Relaxed structures from a DFT study of the reaction Hf-O-H* + AlMe3 → Hf-O-AlMe2* + CH4 (next cycle's ligand exchange; following O-H* + HfCl4 → O-HfCl3* + HCl and then O-HfCl3* + H2O → O-HfCl2(OH)* + HCl and then O-HfCl2(OH)* + H2O → O-HfCl(OH)2* + HCl and then O-HfCl(OH)2* + H2O → O-Hf(OH)3* + HCl; the grafted Hf is bonded to one O and one OH of the surface) on α-cristobalite SiO2(101) with 4.9 single silanols per nm²

They can include metastable forms and reference structures, such as a clean host or a free molecule. Learned potentials proposed many of the starting structures, and made any amorphous part.

A slab (AlC2H23HfO67Si32), relaxed in r2SCAN+rVV10 with the first 40 atoms held:
126
Lattice="12.8567 0 0 -2.0524 12.6918 0 0 0 27.5" pbc="T T F"
H 7.08 2.814 6
H 3.353 5.987 6
H -0.375 9.16 6
H 8.755 12.333 6
H 1.73 0.184 6.474
H 10.859 3.357 6.474
H 7.132 6.53 6.474
H 3.405 9.703 6.474
O 5.86 1.102 7.332
O 2.133 4.275 7.332
O 11.262 7.448 7.332
O 7.535 10.621 7.332
Si 6.589 2.542 7.355
Si 2.862 5.715 7.355
Si -0.866 8.888 7.355
Si 8.264 12.061 7.355
Si 2.254 0.294 7.843
O 9.266 0.518 7.774
Si 11.383 3.467 7.843
O 5.539 3.691 7.774
Si 7.656 6.64 7.843
O 1.812 6.864 7.774
Si 3.929 9.813 7.843
O 10.942 10.037 7.774
O 0 2.816 7.898
O 9.129 5.989 7.898
O 5.402 9.162 7.898
O 1.675 12.335 7.898
Si 5.232 0.017 8.345
O 2.383 1.84 8.29
Si 1.505 3.19 8.345
O 11.512 5.013 8.29
Si 10.634 6.363 8.345
O 7.785 8.186 8.29
Si 6.907 9.536 8.345
O 4.058 11.358 8.29
O 7.806 2.577 8.414
O 4.078 5.75 8.414
O 0.351 8.923 8.414
O 9.48 12.096 8.414
Si 9.106 1.718 8.849
Si 5.378 4.898 8.837
Si 10.779 11.235 8.85
O 10.408 2.674 8.866
O 6.683 5.847 8.865
Si 1.651 8.063 8.85
O 2.951 9.023 8.862
O -0.778 12.196 8.864
O 5.245 0.677 9.822
O 1.523 3.805 9.845
O 10.635 6.993 9.83
O 6.945 10.182 9.821
O 8.923 1.125 10.343
O 5.171 4.315 10.324
O 1.485 7.445 10.331
O 10.59 10.634 10.334
O 1.805 11.684 11.246
Si 4.627 0.404 11.284
Si 0.907 3.603 11.323
Si 10.071 6.788 11.328
O 5.566 8.512 11.294
Si 6.341 9.925 11.289
O 0.12 2.19 11.351
O 9.34 5.347 11.404
O 5.305 11.121 11.639
O 3.617 1.597 11.707
O -0.074 4.821 11.693
O 9.032 7.97 11.686
Si 5.774 4.529 11.806
Si 2.05 7.664 11.835
Si -1.702 10.825 11.84
Si 9.467 1.314 11.856
O 7.222 3.834 11.926
O 10.926 0.651 12.049
O 3.519 7.021 12.023
O -0.234 10.181 11.995
O 5.93 6.077 12.21
O 2.188 9.238 12.155
O -1.569 12.399 12.193
O 9.598 2.869 12.252
Si 1.298 10.579 12.332
O 5.826 0.444 12.373
Si 12.463 1.047 12.365
O 2.105 3.59 12.424
Si 8.725 4.226 12.384
O 11.297 6.864 12.371
Si 5.045 7.424 12.384
O 7.522 9.987 12.386
Si 3.469 2.815 12.748
Si 5.089 12.285 12.73
O 8.432 0.549 12.845
O 4.741 3.777 12.8
Si -0.272 5.99 12.813
Si 8.836 9.129 12.811
O 1.043 6.926 12.855
O 10.128 10.099 12.851
O 1.524 11.161 13.8
O -0.165 1.655 13.862
O 8.799 4.8 13.9
O 5.309 7.959 13.879
O 4.729 11.609 14.187
O 3.366 2.241 14.317
O -0.487 5.377 14.29
O 8.635 8.534 14.298
H 6.732 2.617 14.421
H 4.733 8.562 14.413
H 8.218 4.372 14.545
H 7.792 8.1 14.468
H 5.259 10.868 14.517
H 12.317 1.175 14.604
H 2.463 2.041 14.601
H 11.463 5.2 14.556
H 6.093 4.099 15.173
C 6.292 3.034 15.332
Hf 2.672 11.191 15.402
O 4.014 9.623 15.55
O 4.911 0.327 15.879
Al 4.668 2.044 15.856
H 7.03 2.937 16.137
H 3.842 9.01 16.271
O 1.541 10.486 16.799
H 3.209 3.77 17.112
C 3.495 2.725 17.268
H 2.567 2.151 17.365
H 1.045 10.81 17.548
H 3.98 2.678 18.248

A slab (AlC2H23HfO67Si32), relaxed in r2SCAN+rVV10 with the first 40 atoms held:
126
Lattice="12.8567 0 0 -2.0524 12.6918 0 0 0 27.5" pbc="T T F"
H 7.08 2.814 6
H 3.353 5.987 6
H -0.375 9.16 6
H 8.755 12.333 6
H 1.73 0.184 6.474
H 10.859 3.357 6.474
H 7.132 6.53 6.474
H 3.405 9.703 6.474
O 5.86 1.102 7.332
O 2.133 4.275 7.332
O 11.262 7.448 7.332
O 7.535 10.621 7.332
Si 6.589 2.542 7.355
Si 2.862 5.715 7.355
Si -0.866 8.888 7.355
Si 8.264 12.061 7.355
Si 2.254 0.294 7.843
O 9.266 0.518 7.774
Si 11.383 3.467 7.843
O 5.539 3.691 7.774
Si 7.656 6.64 7.843
O 1.812 6.864 7.774
Si 3.929 9.813 7.843
O 10.942 10.037 7.774
O 0 2.816 7.898
O 9.129 5.989 7.898
O 5.402 9.162 7.898
O 1.675 12.335 7.898
Si 5.232 0.017 8.345
O 2.383 1.84 8.29
Si 1.505 3.19 8.345
O 11.512 5.013 8.29
Si 10.634 6.363 8.345
O 7.785 8.186 8.29
Si 6.907 9.536 8.345
O 4.058 11.358 8.29
O 7.806 2.577 8.414
O 4.078 5.75 8.414
O 0.351 8.923 8.414
O 9.48 12.096 8.414
Si 9.106 1.718 8.85
Si 5.378 4.898 8.837
Si 10.779 11.235 8.85
O 10.408 2.674 8.866
O 6.683 5.847 8.865
Si 1.651 8.063 8.85
O 2.951 9.023 8.862
O -0.778 12.196 8.864
O 5.246 0.678 9.821
O 1.522 3.807 9.843
O 10.633 6.992 9.831
O 6.942 10.184 9.82
O 8.928 1.124 10.344
O 5.171 4.316 10.325
O 1.485 7.445 10.331
O 10.59 10.634 10.334
O 1.806 11.686 11.248
Si 4.626 0.407 11.283
Si 0.904 3.606 11.321
Si 10.069 6.79 11.329
O 5.566 8.516 11.298
Si 6.34 9.93 11.29
O 0.12 2.192 11.35
O 9.335 5.351 11.408
O 5.304 11.125 11.641
O 3.615 1.601 11.699
O -0.078 4.823 11.691
O 9.032 7.975 11.686
Si 5.772 4.53 11.807
Si 2.05 7.664 11.834
Si -1.701 10.827 11.841
Si 9.469 1.317 11.857
O 7.22 3.834 11.928
O 3.519 7.022 12.024
O -0.233 10.182 11.995
O 10.928 0.656 12.059
O 9.599 2.873 12.248
O 5.929 6.078 12.21
O 2.189 9.238 12.153
O -1.568 12.4 12.192
Si 1.299 10.579 12.333
O 5.825 0.452 12.372
Si 12.467 1.05 12.368
O 2.103 3.595 12.42
Si 8.723 4.227 12.386
O 11.295 6.865 12.372
Si 5.044 7.425 12.386
O 7.523 9.994 12.383
Si 3.466 2.817 12.744
Si 5.087 12.291 12.731
O 8.431 0.554 12.845
O 4.739 3.778 12.801
Si -0.273 5.991 12.812
Si 8.835 9.133 12.811
O 1.042 6.926 12.853
O 10.129 10.101 12.852
O 1.527 11.158 13.802
O -0.149 1.658 13.864
O 8.796 4.798 13.904
O 5.309 7.957 13.882
O 4.724 11.621 14.189
O 3.356 2.234 14.309
O -0.485 5.378 14.291
O 8.627 8.541 14.298
H 6.711 2.622 14.432
H 4.74 8.568 14.413
H 8.213 4.371 14.547
H 7.779 8.115 14.466
H 5.256 10.887 14.53
H 12.332 1.183 14.608
H 2.45 2.031 14.585
H 11.467 5.184 14.552
H 6.074 4.1 15.192
C 6.269 3.034 15.345
Hf 2.67 11.191 15.407
O 4.032 9.639 15.559
O 4.894 0.327 15.888
Al 4.642 2.043 15.858
H 7.005 2.929 16.151
H 3.874 9.025 16.282
O 1.536 10.475 16.795
H 3.222 3.787 17.135
H 2.484 2.197 17.28
C 3.447 2.722 17.252
H 1.063 10.767 17.571
H 3.882 2.601 18.249

A slab (AlC2H23HfO67Si32), relaxed in r2SCAN+rVV10 with the first 40 atoms held:
126
Lattice="12.8567 0 0 -2.0524 12.6918 0 0 0 27.5" pbc="T T F"
H 7.08 2.814 6
H 3.353 5.987 6
H -0.375 9.16 6
H 8.755 12.333 6
H 1.73 0.184 6.474
H 10.859 3.357 6.474
H 7.132 6.53 6.474
H 3.405 9.703 6.474
O 5.86 1.102 7.332
O 2.133 4.275 7.332
O 11.262 7.448 7.332
O 7.535 10.621 7.332
Si 6.589 2.542 7.355
Si 2.862 5.715 7.355
Si -0.866 8.888 7.355
Si 8.264 12.061 7.355
Si 2.254 0.294 7.843
O 9.266 0.518 7.774
Si 11.383 3.467 7.843
O 5.539 3.691 7.774
Si 7.656 6.64 7.843
O 1.812 6.864 7.774
Si 3.929 9.813 7.843
O 10.942 10.037 7.774
O 0 2.816 7.898
O 9.129 5.989 7.898
O 5.402 9.162 7.898
O 1.675 12.335 7.898
Si 5.232 0.017 8.345
O 2.383 1.84 8.29
Si 1.505 3.19 8.345
O 11.512 5.013 8.29
Si 10.634 6.363 8.345
O 7.785 8.186 8.29
Si 6.907 9.536 8.345
O 4.058 11.358 8.29
O 7.806 2.577 8.414
O 4.078 5.75 8.414
O 0.351 8.923 8.414
O 9.48 12.096 8.414
Si 9.106 1.719 8.849
Si 1.65 8.065 8.841
Si 10.777 11.236 8.847
O 10.408 2.674 8.866
Si 5.378 4.894 8.857
O 6.682 5.846 8.863
O 2.951 9.023 8.864
O -0.775 12.19 8.864
O 5.273 0.661 9.829
O 1.506 3.811 9.841
O 10.643 7.001 9.828
O 6.959 10.164 9.828
O 8.918 1.127 10.343
O 1.456 7.449 10.316
O 10.56 10.636 10.327
O 5.184 4.347 10.364
O 5.544 8.463 11.249
O 1.726 11.702 11.185
Si 4.585 0.408 11.262
O 0.104 2.161 11.315
Si 0.89 3.576 11.317
O 9.255 5.322 11.284
Si 10.02 6.749 11.295
Si 6.328 9.872 11.275
O 5.288 11.078 11.605
O 3.621 1.626 11.656
O -0.112 4.783 11.702
O 8.995 7.944 11.666
Si 1.988 7.688 11.822
Si 11.098 10.836 11.838
Si 9.447 1.331 11.86
Si 5.703 4.534 11.89
O 3.445 7.04 12.044
O -0.294 10.17 11.995
O 10.899 0.677 12.08
O 7.169 3.884 12.063
O 2.141 9.268 12.128
O 9.551 2.886 12.249
O -1.602 12.399 12.196
O 5.825 6.086 12.322
Si 1.232 10.596 12.265
O 5.752 0.341 12.404
Si 12.442 1.06 12.389
O 2.072 3.578 12.42
Si 8.704 4.259 12.379
O 11.202 6.764 12.392
Si 4.967 7.455 12.394
O 7.47 9.924 12.412
Si 5.076 12.252 12.673
O 8.38 0.546 12.816
Si 3.403 2.752 12.812
Si -0.311 5.959 12.799
O 0.941 6.983 12.82
Si 8.812 9.088 12.806
O 10.077 10.089 12.836
O 4.679 3.743 12.857
O 1.48 11.214 13.735
O 5.179 8.171 13.824
O 12.56 1.612 13.903
O 8.814 4.87 13.876
O 4.77 11.494 14.145
H 0.577 1.843 14.238
H 9.692 5.022 14.242
O 3.104 2.086 14.252
O -0.514 5.324 14.275
O 8.674 8.475 14.294
H 5.258 10.666 14.292
H 4.475 8.53 14.427
H 7.91 7.918 14.469
H 3.782 1.578 14.731
H -0.07 5.786 14.998
Hf 2.777 11.24 15.167
H 0.633 7.839 15.42
O 3.571 9.483 15.469
H 1.846 6.584 15.707
O 4.946 0.429 15.759
C 1.307 7.417 16.172
H 5.449 1.007 16.333
Al 2.582 8.781 16.8
O 1.715 10.481 16.776
H 0.702 7.01 16.989
H 1.025 10.846 17.33
H 4.188 7.688 18.474
C 3.514 8.55 18.501
H 4.125 9.417 18.769
H 2.825 8.373 19.333

A slab (AlC2H23HfO67Si32), relaxed in r2SCAN+rVV10 with the first 40 atoms held:
126
Lattice="12.8567 0 0 -2.0524 12.6918 0 0 0 27.5" pbc="T T F"
H 7.08 2.814 6
H 3.353 5.987 6
H -0.375 9.16 6
H 8.755 12.333 6
H 1.73 0.184 6.474
H 10.859 3.357 6.474
H 7.132 6.53 6.474
H 3.405 9.703 6.474
O 5.86 1.102 7.332
O 2.133 4.275 7.332
O 11.262 7.448 7.332
O 7.535 10.621 7.332
Si 6.589 2.542 7.355
Si 2.862 5.715 7.355
Si -0.866 8.888 7.355
Si 8.264 12.061 7.355
Si 2.254 0.294 7.843
O 9.266 0.518 7.774
Si 11.383 3.467 7.843
O 5.539 3.691 7.774
Si 7.656 6.64 7.843
O 1.812 6.864 7.774
Si 3.929 9.813 7.843
O 10.942 10.037 7.774
O 0 2.816 7.898
O 9.129 5.989 7.898
O 5.402 9.162 7.898
O 1.675 12.335 7.898
Si 5.232 0.017 8.345
O 2.383 1.84 8.29
Si 1.505 3.19 8.345
O 11.512 5.013 8.29
Si 10.634 6.363 8.345
O 7.785 8.186 8.29
Si 6.907 9.536 8.345
O 4.058 11.358 8.29
O 7.806 2.577 8.414
O 4.078 5.75 8.414
O 0.351 8.923 8.414
O 9.48 12.096 8.414
Si 9.106 1.719 8.848
Si 1.651 8.065 8.84
Si 10.777 11.237 8.847
O 10.408 2.674 8.865
Si 5.377 4.894 8.855
O 6.681 5.847 8.863
O 2.951 9.024 8.864
O -0.775 12.19 8.863
O 5.27 0.663 9.828
O 1.508 3.812 9.84
O 10.644 7.001 9.829
O 6.952 10.164 9.828
O 8.919 1.127 10.342
O 1.464 7.448 10.316
O 10.563 10.639 10.329
O 5.182 4.339 10.359
O 1.729 11.707 11.189
Si 4.585 0.414 11.263
O 0.108 2.165 11.319
Si 0.892 3.581 11.316
O 9.246 5.331 11.284
Si 10.018 6.754 11.296
O 5.535 8.476 11.265
Si 6.325 9.882 11.28
O 5.291 11.091 11.612
O 3.617 1.629 11.658
O -0.11 4.789 11.696
O 8.999 7.953 11.664
Si 1.993 7.69 11.822
Si 11.101 10.839 11.841
Si 9.452 1.338 11.856
Si 5.707 4.529 11.882
O -0.291 10.174 11.998
O 10.902 0.678 12.076
O 7.17 3.874 12.054
O 3.448 7.041 12.056
O 2.145 9.27 12.125
O 9.561 2.894 12.238
O -1.6 12.402 12.198
O 5.834 6.083 12.3
Si 1.237 10.598 12.267
O 5.753 0.355 12.403
Si 12.443 1.063 12.39
O 2.075 3.588 12.419
Si 8.703 4.26 12.375
O 11.198 6.76 12.395
Si 4.974 7.448 12.401
O 7.474 9.934 12.41
Si 5.078 12.269 12.676
O 8.383 0.562 12.817
Si 3.403 2.759 12.812
Si -0.31 5.962 12.797
O 0.939 6.989 12.816
Si 8.812 9.095 12.806
O 10.081 10.092 12.839
O 4.682 3.746 12.854
O 1.489 11.212 13.738
O 5.203 8.123 13.847
O 12.554 1.615 13.904
O 8.804 4.862 13.875
H 0.567 1.858 14.24
H 9.677 5.029 14.244
O 4.772 11.526 14.154
O 3.101 2.101 14.256
O -0.507 5.328 14.275
O 8.662 8.48 14.292
H 5.281 10.719 14.331
H 4.512 8.529 14.432
H 7.87 7.964 14.47
H 3.773 1.587 14.736
H -0.02 5.759 14.989
Hf 2.78 11.244 15.176
H 0.756 7.774 15.377
O 3.614 9.504 15.474
O 4.931 0.429 15.777
H 1.956 6.529 15.751
C 1.4 7.378 16.168
H 5.432 1.009 16.35
Al 2.637 8.773 16.8
O 1.723 10.452 16.77
H 0.764 6.997 16.974
H 1.012 10.79 17.316
H 4.258 7.732 18.496
C 3.562 8.577 18.509
H 4.149 9.461 18.775
H 2.87 8.39 19.336

A slab (AlC2H23HfO67Si32), relaxed in r2SCAN+rVV10 with the first 40 atoms held:
126
Lattice="12.8567 0 0 -2.0524 12.6918 0 0 0 27.5" pbc="T T F"
H 7.08 2.814 6
H 3.353 5.987 6
H -0.375 9.16 6
H 8.755 12.333 6
H 1.73 0.184 6.474
H 10.859 3.357 6.474
H 7.132 6.53 6.474
H 3.405 9.703 6.474
O 5.86 1.102 7.332
O 2.133 4.275 7.332
O 11.262 7.448 7.332
O 7.535 10.621 7.332
Si 6.589 2.542 7.355
Si 2.862 5.715 7.355
Si -0.866 8.888 7.355
Si 8.264 12.061 7.355
Si 2.254 0.294 7.843
O 9.266 0.518 7.774
Si 11.383 3.467 7.843
O 5.539 3.691 7.774
Si 7.656 6.64 7.843
O 1.812 6.864 7.774
Si 3.929 9.813 7.843
O 10.942 10.037 7.774
O 0 2.816 7.898
O 9.129 5.989 7.898
O 5.402 9.162 7.898
O 1.675 12.335 7.898
Si 5.232 0.017 8.345
O 2.383 1.84 8.29
Si 1.505 3.19 8.345
O 11.512 5.013 8.29
Si 10.634 6.363 8.345
O 7.785 8.186 8.29
Si 6.907 9.536 8.345
O 4.058 11.358 8.29
O 7.806 2.577 8.414
O 4.078 5.75 8.414
O 0.351 8.923 8.414
O 9.48 12.096 8.414
Si 1.64 8.065 8.836
Si 10.783 11.238 8.847
Si 9.109 1.719 8.852
O 10.407 2.676 8.864
Si 5.378 4.893 8.861
O 6.679 5.85 8.865
O 2.956 9.007 8.87
O -0.774 12.195 8.863
O 5.248 0.655 9.825
O 1.557 3.827 9.827
O 10.653 6.998 9.827
O 6.93 10.156 9.846
O 8.95 1.119 10.345
O 1.335 7.464 10.299
O 10.607 10.631 10.327
O 5.202 4.367 10.383
O 0.214 2.069 11.215
O 5.604 8.392 11.239
Si 4.663 0.341 11.295
Si 0.949 3.507 11.286
O 9.33 5.26 11.271
Si 10.069 6.7 11.299
Si 6.369 9.827 11.319
O 1.922 11.57 11.264
O 3.615 1.483 11.722
O -0.104 4.665 11.679
O 3.432 6.894 11.731
O 9.03 7.861 11.712
Si 1.958 7.569 11.776
Si -1.664 10.789 11.83
O 5.299 10.952 11.79
Si 9.51 1.291 11.858
Si 5.715 4.467 11.919
O 10.989 0.681 12.044
O -0.192 10.134 11.96
O 7.208 3.894 12.07
Si 4.889 7.341 12.229
O 2.192 9.109 12.221
O -1.525 12.346 12.227
O 5.903 0.404 12.336
Si 12.539 1.025 12.342
O 9.575 2.842 12.279
Si 1.337 10.498 12.341
O 2.123 3.522 12.395
Si 8.755 4.229 12.387
O 5.763 6.018 12.443
O 11.276 6.726 12.37
O 7.534 9.828 12.431
O 8.505 0.452 12.815
Si 3.414 2.651 12.838
Si -0.304 5.835 12.781
O 1.012 6.784 12.814
Si 8.898 9.031 12.833
O 10.164 10.028 12.805
Si 5.131 12.232 12.772
O 4.721 3.611 12.853
H 4.161 8.972 13.514
O 4.704 8.177 13.67
O -0.132 1.678 13.818
O 1.548 11.072 13.814
O 8.873 4.87 13.869
H 0.759 1.635 14.193
H 9.755 5.015 14.232
O -0.67 5.219 14.235
O 3.063 2.05 14.29
O 8.84 8.477 14.341
O 4.747 11.721 14.284
H -0.171 4.462 14.553
H 8.133 7.905 14.65
H 5.146 10.927 14.673
H 3.714 1.522 14.809
H 3.356 5.741 15.323
H 2.074 6.948 15.332
Hf 2.572 11.22 15.483
O 3.819 9.734 15.634
O 4.85 0.503 15.705
H 5.669 1.002 15.731
Al 4.378 8.069 15.657
C 3.022 6.671 15.8
H 6.654 6.912 15.84
H 6.851 8.647 16.18
C 6.196 7.783 16.329
H 2.798 6.419 16.841
O 1.3 10.818 16.855
H 6.221 7.562 17.4
H 0.566 11.126 17.38
